Relaxed structures from a DFT study of Ti(HCl)(NH2)CpCl adsorbed on N/Ti-terminated TiN(100)

They can include metastable forms and reference structures, such as a clean host or a free molecule. Learned potentials proposed many of the starting structures, and made any amorphous part.

A slab (C5Cl2H8N49Ti49), relaxed in rev-vdW-DF2 with the first 48 atoms held:
113
Lattice="10.7848 0 0 -4.148 9.9552 0 0 0 27.5" pbc="T T F"
N 0.01 0 6
Ti 2.084 0.415 6
N 4.158 0.83 6
Ti 6.232 1.244 6
N 8.306 1.659 6
Ti -0.405 2.074 6
N 1.669 2.489 6
Ti 3.743 2.904 6
N 5.817 3.318 6
Ti 7.891 3.733 6
N -0.82 4.148 6
Ti 1.254 4.563 6
N 3.328 4.978 6
Ti 5.402 5.392 6
N 7.476 5.807 6
Ti -1.234 6.222 6
N 0.84 6.637 6
Ti 2.914 7.052 6
N 4.988 7.466 6
Ti 7.062 7.881 6
N -1.649 8.296 6
Ti 0.425 8.711 6
N 2.499 9.126 6
Ti 4.573 9.54 6
Ti 0.01 0 8.115
N 2.084 0.415 8.115
Ti 4.158 0.83 8.115
N 6.232 1.244 8.115
Ti 8.306 1.659 8.115
N -0.405 2.074 8.115
Ti 1.669 2.489 8.115
N 3.743 2.904 8.115
Ti 5.817 3.318 8.115
N 7.891 3.733 8.115
Ti -0.82 4.148 8.115
N 1.254 4.563 8.115
Ti 3.328 4.978 8.115
N 5.402 5.392 8.115
Ti 7.476 5.807 8.115
N -1.234 6.222 8.115
Ti 0.84 6.637 8.115
N 2.914 7.052 8.115
Ti 4.988 7.466 8.115
N 7.062 7.881 8.115
Ti -1.649 8.296 8.115
N 0.425 8.711 8.115
Ti 2.499 9.126 8.115
N 4.573 9.54 8.115
Ti 2.07 0.426 10.217
N 4.165 0.832 10.227
Ti 6.254 1.248 10.209
Ti 3.733 2.897 10.205
N 5.822 3.316 10.239
Ti 7.921 3.737 10.228
N -0.818 4.149 10.243
Ti 1.231 4.542 10.213
N 3.327 4.976 10.235
Ti 5.432 5.395 10.216
Ti -1.26 6.188 10.228
N 0.84 6.632 10.234
Ti 2.927 7.055 10.213
N 4.991 7.467 10.238
Ti 7.061 7.866 10.22
N -1.649 8.288 10.235
Ti 0.421 8.714 10.21
N 2.501 9.126 10.233
Ti 4.585 9.551 10.223
N 0.007 0.005 10.261
N 8.308 1.661 10.255
N 1.66 2.49 10.255
N 7.479 5.8 10.264
Ti -0.417 2.086 10.356
Ti 4.173 0.827 12.208
Ti 5.792 3.311 12.224
Ti 3.334 4.976 12.216
Ti 0.867 6.636 12.215
Ti 4.894 7.44 12.223
Ti -1.546 8.311 12.21
Ti 2.488 9.124 12.223
Ti 0.004 0.027 12.265
N 2.112 0.399 12.345
N 6.202 1.233 12.324
Ti 1.73 2.5 12.281
N 5.385 5.385 12.339
N -1.223 6.255 12.327
Ti 8.255 1.66 12.356
N 3.753 2.899 12.382
N 7.872 3.729 12.359
Ti -0.788 4.166 12.389
N 1.281 4.579 12.358
Ti 7.475 5.692 12.355
N 2.911 7.045 12.387
N 0.439 8.71 12.385
N 4.567 9.515 12.353
N -0.396 2.074 12.452
N 7.062 7.922 12.466
H 7.09 7.671 13.485
Ti -0.46 2.169 14.496
N -0.765 4.188 14.508
H 2.656 1.947 14.605
Cl 7.317 6 14.843
H -2.877 9.561 14.769
Cl 8.078 1.579 14.869
H -1.681 4.508 14.865
H -0.06 4.8 14.923
C 1.744 1.772 15.176
C 1.027 0.531 15.285
C 1.192 2.662 16.138
C 0.051 0.683 16.3
H 1.518 3.686 16.309
H 5.965 9.883 16.598
C 0.147 1.998 16.822
H -0.502 2.435 17.577

A slab (C5Cl2H8N49Ti49, net moment 1.2 μB), relaxed in rev-vdW-DF2 with the first 48 atoms held:
113
Lattice="10.7848 0 0 -4.148 9.9552 0 0 0 27.5" pbc="T T F"
N 0.01 0 6
Ti 2.084 0.415 6
N 4.158 0.83 6
Ti 6.232 1.244 6
N 8.306 1.659 6
Ti -0.405 2.074 6
N 1.669 2.489 6
Ti 3.743 2.904 6
N 5.817 3.318 6
Ti 7.891 3.733 6
N -0.82 4.148 6
Ti 1.254 4.563 6
N 3.328 4.978 6
Ti 5.402 5.392 6
N 7.476 5.807 6
Ti -1.234 6.222 6
N 0.84 6.637 6
Ti 2.914 7.052 6
N 4.988 7.466 6
Ti 7.062 7.881 6
N -1.649 8.296 6
Ti 0.425 8.711 6
N 2.499 9.126 6
Ti 4.573 9.54 6
Ti 0.01 0 8.115
N 2.084 0.415 8.115
Ti 4.158 0.83 8.115
N 6.232 1.244 8.115
Ti 8.306 1.659 8.115
N -0.405 2.074 8.115
Ti 1.669 2.489 8.115
N 3.743 2.904 8.115
Ti 5.817 3.318 8.115
N 7.891 3.733 8.115
Ti -0.82 4.148 8.115
N 1.254 4.563 8.115
Ti 3.328 4.978 8.115
N 5.402 5.392 8.115
Ti 7.476 5.807 8.115
N -1.234 6.222 8.115
Ti 0.84 6.637 8.115
N 2.914 7.052 8.115
Ti 4.988 7.466 8.115
N 7.062 7.881 8.115
Ti -1.649 8.296 8.115
N 0.425 8.711 8.115
Ti 2.499 9.126 8.115
N 4.573 9.54 8.115
N 0.01 0 10.241
Ti 2.085 0.42 10.225
N 4.157 0.831 10.244
Ti 6.23 1.243 10.224
N 8.305 1.659 10.242
Ti -0.404 2.081 10.216
N 1.669 2.489 10.241
Ti 3.739 2.9 10.224
N 5.818 3.318 10.244
Ti 7.899 3.736 10.228
N -0.819 4.148 10.244
Ti 1.247 4.557 10.228
N 3.328 4.977 10.243
Ti 5.406 5.394 10.221
N 7.478 5.806 10.244
Ti -1.235 6.213 10.229
N 0.839 6.637 10.244
Ti 2.915 7.054 10.222
N 4.988 7.467 10.243
Ti 7.061 7.878 10.222
N -1.649 8.295 10.245
Ti 0.425 8.715 10.222
N 2.498 9.126 10.244
Ti 4.572 9.54 10.226
Ti 0.009 0.003 12.234
Ti 4.157 0.832 12.24
Ti 8.311 1.66 12.241
Ti 1.663 2.487 12.244
Ti 5.816 3.318 12.235
Ti 3.33 4.978 12.234
Ti 7.478 5.808 12.239
Ti 0.84 6.638 12.236
Ti 4.989 7.467 12.238
Ti -1.65 8.296 12.238
Ti 2.499 9.128 12.239
N -0.405 2.066 12.329
Ti -0.816 4.135 12.268
N 2.083 0.413 12.391
N 6.231 1.245 12.392
N 3.744 2.906 12.393
N 7.885 3.733 12.378
N 1.261 4.568 12.373
N 5.402 5.393 12.387
N -1.234 6.225 12.396
N 2.914 7.052 12.388
N 7.062 7.88 12.389
N 0.425 8.711 12.388
N 4.574 9.54 12.391
H -0.696 4.824 14.967
C -0.586 3.741 15.057
C 0.652 3.034 15.21
H 8.071 3.041 15.247
H 1.647 3.473 15.159
C 9.134 2.807 15.261
C 9.713 1.533 15.491
C 0.342 1.673 15.461
H 1.068 0.881 15.637
H 9.166 0.614 15.695
Ti -0.454 3.002 17.267
H -0.15 0.505 18.237
Cl 0.879 4.894 18.18
Cl 8.649 4.56 18.251
N -0.246 1.501 18.428
H -0.667 5.073 18.411
H -0.215 1.641 19.443

A slab (C5Cl2H8N49Ti49), relaxed in rev-vdW-DF2 with the first 48 atoms held:
113
Lattice="10.7848 0 0 -4.148 9.9552 0 0 0 27.5" pbc="T T F"
N 0.01 0 6
Ti 2.084 0.415 6
N 4.158 0.83 6
Ti 6.232 1.244 6
N 8.306 1.659 6
Ti -0.405 2.074 6
N 1.669 2.489 6
Ti 3.743 2.904 6
N 5.817 3.318 6
Ti 7.891 3.733 6
N -0.82 4.148 6
Ti 1.254 4.563 6
N 3.328 4.978 6
Ti 5.402 5.392 6
N 7.476 5.807 6
Ti -1.234 6.222 6
N 0.84 6.637 6
Ti 2.914 7.052 6
N 4.988 7.466 6
Ti 7.062 7.881 6
N -1.649 8.296 6
Ti 0.425 8.711 6
N 2.499 9.126 6
Ti 4.573 9.54 6
Ti 0.01 0 8.115
N 2.084 0.415 8.115
Ti 4.158 0.83 8.115
N 6.232 1.244 8.115
Ti 8.306 1.659 8.115
N -0.405 2.074 8.115
Ti 1.669 2.489 8.115
N 3.743 2.904 8.115
Ti 5.817 3.318 8.115
N 7.891 3.733 8.115
Ti -0.82 4.148 8.115
N 1.254 4.563 8.115
Ti 3.328 4.978 8.115
N 5.402 5.392 8.115
Ti 7.476 5.807 8.115
N -1.234 6.222 8.115
Ti 0.84 6.637 8.115
N 2.914 7.052 8.115
Ti 4.988 7.466 8.115
N 7.062 7.881 8.115
Ti -1.649 8.296 8.115
N 0.425 8.711 8.115
Ti 2.499 9.126 8.115
N 4.573 9.54 8.115
Ti 2.114 0.418 10.228
N 4.16 0.829 10.244
Ti 6.208 1.223 10.213
N 8.305 1.657 10.235
Ti -0.375 2.077 10.216
Ti 3.717 2.869 10.228
N 5.818 3.313 10.235
Ti 7.904 3.736 10.213
N -0.816 4.148 10.238
Ti 1.254 4.548 10.22
N 3.329 4.969 10.234
Ti 5.399 5.395 10.21
N 7.478 5.807 10.233
Ti -1.222 6.232 10.224
Ti 2.899 7.062 10.217
N 4.994 7.469 10.228
Ti 7.083 7.885 10.208
Ti 4.563 9.534 10.205
N -4.133 9.953 10.239
N 1.672 2.481 10.265
N 0.836 6.641 10.261
N -1.647 8.297 10.254
N 2.489 9.127 10.255
Ti 0.412 8.722 10.355
Ti 8.311 1.657 12.216
Ti 5.844 3.317 12.216
Ti -0.914 4.121 12.223
Ti 3.431 4.992 12.209
Ti 7.465 5.805 12.223
Ti 5.002 7.464 12.208
Ti 6.621 9.948 12.224
N -0.422 2.067 12.339
N 3.755 2.935 12.328
Ti 0.833 6.663 12.266
N 2.942 7.036 12.344
N 7.03 7.869 12.323
Ti 2.559 9.137 12.28
N 2.064 0.409 12.359
Ti 4.191 0.845 12.392
N 6.258 1.259 12.358
Ti 1.669 2.372 12.356
N 7.888 3.725 12.387
N 5.416 5.39 12.385
N -1.242 6.195 12.353
Ti -1.703 8.296 12.355
N 4.581 9.535 12.384
N 1.255 4.603 12.466
N 0.432 8.709 12.451
H 1.282 4.35 13.484
N 4.22 0.858 14.512
Ti 0.355 8.789 14.495
H 2.128 6.241 14.71
H 3.466 8.612 14.657
Cl 1.514 2.679 14.843
H 3.31 1.188 14.876
H 4.935 1.462 14.923
Cl -1.897 8.224 14.864
C 2.548 8.399 15.206
C 1.853 7.142 15.253
C 1.96 9.242 16.19
C 0.853 7.236 16.251
H 6.409 0.307 16.41
H 0.138 6.457 16.503
C 0.913 8.532 16.824
H 0.24 8.927 17.582

A slab (C5Cl2H8N49Ti49, net moment 1.2 μB), relaxed in rev-vdW-DF2 with the first 48 atoms held:
113
Lattice="10.7848 0 0 -4.148 9.9552 0 0 0 27.5" pbc="T T F"
N 0.01 0 6
Ti 2.084 0.415 6
N 4.158 0.83 6
Ti 6.232 1.244 6
N 8.306 1.659 6
Ti -0.405 2.074 6
N 1.669 2.489 6
Ti 3.743 2.904 6
N 5.817 3.318 6
Ti 7.891 3.733 6
N -0.82 4.148 6
Ti 1.254 4.563 6
N 3.328 4.978 6
Ti 5.402 5.392 6
N 7.476 5.807 6
Ti -1.234 6.222 6
N 0.84 6.637 6
Ti 2.914 7.052 6
N 4.988 7.466 6
Ti 7.062 7.881 6
N -1.649 8.296 6
Ti 0.425 8.711 6
N 2.499 9.126 6
Ti 4.573 9.54 6
Ti 0.01 0 8.115
N 2.084 0.415 8.115
Ti 4.158 0.83 8.115
N 6.232 1.244 8.115
Ti 8.306 1.659 8.115
N -0.405 2.074 8.115
Ti 1.669 2.489 8.115
N 3.743 2.904 8.115
Ti 5.817 3.318 8.115
N 7.891 3.733 8.115
Ti -0.82 4.148 8.115
N 1.254 4.563 8.115
Ti 3.328 4.978 8.115
N 5.402 5.392 8.115
Ti 7.476 5.807 8.115
N -1.234 6.222 8.115
Ti 0.84 6.637 8.115
N 2.914 7.052 8.115
Ti 4.988 7.466 8.115
N 7.062 7.881 8.115
Ti -1.649 8.296 8.115
N 0.425 8.711 8.115
Ti 2.499 9.126 8.115
N 4.573 9.54 8.115
N 0.009 0.001 10.244
Ti 2.081 0.413 10.221
N 4.159 0.83 10.243
Ti 6.24 1.25 10.228
N 8.306 1.659 10.244
Ti -0.413 2.072 10.227
N 1.669 2.489 10.243
Ti 3.747 2.907 10.223
N 5.817 3.318 10.242
Ti 7.891 3.726 10.216
N -0.819 4.148 10.242
Ti 1.255 4.564 10.225
N 3.329 4.977 10.244
Ti 5.402 5.388 10.225
N 7.476 5.807 10.241
Ti -1.233 6.222 10.226
N 0.84 6.636 10.244
Ti 2.914 7.048 10.222
N 4.988 7.468 10.245
Ti 7.062 7.884 10.221
N -1.649 8.295 10.243
Ti 0.423 8.708 10.222
N 2.499 9.126 10.245
Ti 4.573 9.55 10.229
Ti 0.01 -0.001 12.238
Ti 4.157 0.829 12.234
Ti 1.671 2.489 12.234
Ti 5.823 3.32 12.242
Ti -0.825 4.147 12.242
Ti 3.33 4.976 12.24
Ti 7.478 5.804 12.234
Ti 0.84 6.635 12.239
Ti 4.989 7.466 12.238
Ti -1.65 8.296 12.238
Ti 2.499 9.125 12.237
Ti 8.304 1.672 12.269
N 7.891 3.741 12.331
N 2.085 0.414 12.387
N 6.226 1.24 12.376
N -0.397 2.073 12.373
N 3.743 2.902 12.392
N 1.256 4.562 12.393
N 5.404 5.394 12.391
N -1.235 6.222 12.391
N 2.913 7.051 12.388
N 7.062 7.882 12.389
N 0.425 8.71 12.389
N 4.573 9.537 12.395
H 8.357 0.983 14.955
C 8.199 2.059 15.051
H 5.96 2.222 15.214
C 6.935 2.707 15.244
H -0.488 2.858 15.189
C 9.225 3.042 15.231
C 7.186 4.079 15.493
C 8.593 4.286 15.485
H 6.43 4.836 15.694
H -1.683 5.229 15.679
Ti 8.107 2.783 17.269
Cl 6.858 0.832 18.213
Cl 9.859 1.283 18.183
H 7.741 5.261 18.262
H 8.384 0.705 18.391
N 7.897 4.271 18.445
H 7.944 4.132 19.459

A slab (C5Cl2H8N49Ti49, net moment 0.7 μB), relaxed in rev-vdW-DF2 with the first 48 atoms held:
113
Lattice="10.7848 0 0 -4.148 9.9552 0 0 0 27.5" pbc="T T F"
N 0.01 0 6
Ti 2.084 0.415 6
N 4.158 0.83 6
Ti 6.232 1.244 6
N 8.306 1.659 6
Ti -0.405 2.074 6
N 1.669 2.489 6
Ti 3.743 2.904 6
N 5.817 3.318 6
Ti 7.891 3.733 6
N -0.82 4.148 6
Ti 1.254 4.563 6
N 3.328 4.978 6
Ti 5.402 5.392 6
N 7.476 5.807 6
Ti -1.234 6.222 6
N 0.84 6.637 6
Ti 2.914 7.052 6
N 4.988 7.466 6
Ti 7.062 7.881 6
N -1.649 8.296 6
Ti 0.425 8.711 6
N 2.499 9.126 6
Ti 4.573 9.54 6
Ti 0.01 0 8.115
N 2.084 0.415 8.115
Ti 4.158 0.83 8.115
N 6.232 1.244 8.115
Ti 8.306 1.659 8.115
N -0.405 2.074 8.115
Ti 1.669 2.489 8.115
N 3.743 2.904 8.115
Ti 5.817 3.318 8.115
N 7.891 3.733 8.115
Ti -0.82 4.148 8.115
N 1.254 4.563 8.115
Ti 3.328 4.978 8.115
N 5.402 5.392 8.115
Ti 7.476 5.807 8.115
N -1.234 6.222 8.115
Ti 0.84 6.637 8.115
N 2.914 7.052 8.115
Ti 4.988 7.466 8.115
N 7.062 7.881 8.115
Ti -1.649 8.296 8.115
N 0.425 8.711 8.115
Ti 2.499 9.126 8.115
N 4.573 9.54 8.115
N 0.008 0 10.249
Ti 2.098 0.423 10.232
N 4.166 0.831 10.249
N 8.296 1.656 10.249
Ti -0.424 2.066 10.207
N 1.67 2.49 10.239
Ti 3.768 2.886 10.227
N 5.82 3.311 10.248
Ti 7.886 3.708 10.231
N -0.821 4.148 10.249
Ti 1.254 4.555 10.214
N 3.328 4.979 10.239
Ti 5.408 5.372 10.219
N 7.481 5.808 10.238
Ti -1.232 6.216 10.216
N 0.839 6.636 10.242
Ti 2.909 7.08 10.225
N 4.989 7.469 10.238
Ti 7.058 7.898 10.213
N -1.647 8.296 10.243
Ti 0.443 8.731 10.236
N 2.5 9.128 10.248
Ti 4.546 9.564 10.233
Ti 6.242 1.239 10.35
Ti 1.655 2.506 12.238
Ti 3.315 4.984 12.222
Ti 7.494 5.823 12.223
Ti 0.823 6.621 12.23
Ti 5.014 7.455 12.217
Ti -1.661 8.278 12.23
Ti 0.025 0.021 12.28
Ti 4.076 0.82 12.29
N -0.372 2.084 12.252
Ti 5.809 3.4 12.306
N 7.896 3.761 12.337
Ti -0.81 4.138 12.273
N 4.592 9.515 12.319
N 2.076 0.41 12.365
N 6.245 1.25 12.435
Ti 8.393 1.678 12.372
N 3.734 2.915 12.37
N 1.26 4.569 12.372
N 5.403 5.417 12.356
N -1.235 6.222 12.392
N 2.92 7.023 12.368
N 7.064 7.882 12.389
N 0.413 8.694 12.383
Ti 2.52 9.049 12.367
Ti 6.515 1.212 14.341
N 2.598 9.167 14.586
C 8.786 1.698 14.776
C 9.904 0.743 14.886
C 9.432 3.014 14.921
H 3.484 8.773 14.918
Cl 5.763 3.505 15.041
H 8.883 3.95 15.03
H 1.844 8.607 14.997
H 5.641 9.618 14.983
Cl 4.007 0.944 15.095
C 0.31 1.442 15.051
C 0.019 2.844 15.069
H 1.293 0.997 15.187
H 4.538 2.305 15.184
H 0.75 3.641 15.212
H 8.022 1.528 15.603
